Relaxed crystal structures

Pd6Al5 (Immm), relaxed in r2SCAN:
{"group": "Immm", "cell": {"a": 4.322, "b": 5.825, "c": 12.946}, "sites": [["Pd", "4g", 0, 0.2541, 0], ["Pd", "8l", 0, 0.2476, 0.3378], ["Al", "2b", 0, 0.5, 0.5], ["Al", "4i", 0, 0, 0.166], ["Al", "4j", 0.5, 0, 0.33]]}

Pd6Al5 (P-1), no spin, relaxed in r2SCAN:
{"group": "P-1", "cell": {"a": 8.586, "b": 5.951, "c": 12.834, "alpha": 89.27, "beta": 89.53, "gamma": 89.88}, "sites": [["Pd", "2i", 0.1178, 0.2055, 0.7822], ["Pd", "2i", 0.3992, 0.0027, 0.749], ["Pd", "2i", 0.3695, 0.5023, 0.755], ["Pd", "2i", 0.3758, 0.9977, 0.081], ["Pd", "2i", 0.3795, 0.5063, 0.0811], ["Pd", "2i", 0.3778, 1.0032, 0.4224], ["Pd", "2i", 0.3787, 0.5071, 0.4185], ["Pd", "2i", 0.1373, 0.5035, 0.2528], ["Pd", "2i", 0.158, 1.0038, 0.2557], ["Pd", "2i", 0.1229, 0.5006, 0.595], ["Pd", "2i", 0.1245, -0.001, 0.5848], ["Pd", "2i", 0.1238, 0.5364, 0.9282], ["Al", "2i", 0.3812, 0.2699, 0.2505], ["Al", "2i", 0.3699, 0.7621, 0.9159], ["Al", "2i", 0.3722, 0.7483, 0.5873], ["Al", "2i", 0.3715, 0.2534, 0.5872], ["Al", "2i", 0.3554, 0.2428, 0.9155], ["Al", "2i", 0.118, 0.7736, 0.7598], ["Al", "2i", 0.1261, 0.2545, 0.4193], ["Al", "2i", 0.129, 0.2475, 0.0866], ["Al", "2i", 0.1153, 0.7642, 0.09], ["Al", "2i", 0.1257, 0.7493, 0.4199]]}

Pd6Al5 (Immm), relaxed in revTPSS:
{"group": "Immm", "cell": {"a": 4.318, "b": 5.8, "c": 12.924}, "sites": [["Pd", "4g", 0, 0.2547, 0], ["Pd", "8l", 0, 0.2469, 0.3389], ["Al", "2b", 0, 0.5, 0.5], ["Al", "4i", 0, 0, 0.1666], ["Al", "4j", 0.5, 0, 0.3298]]}
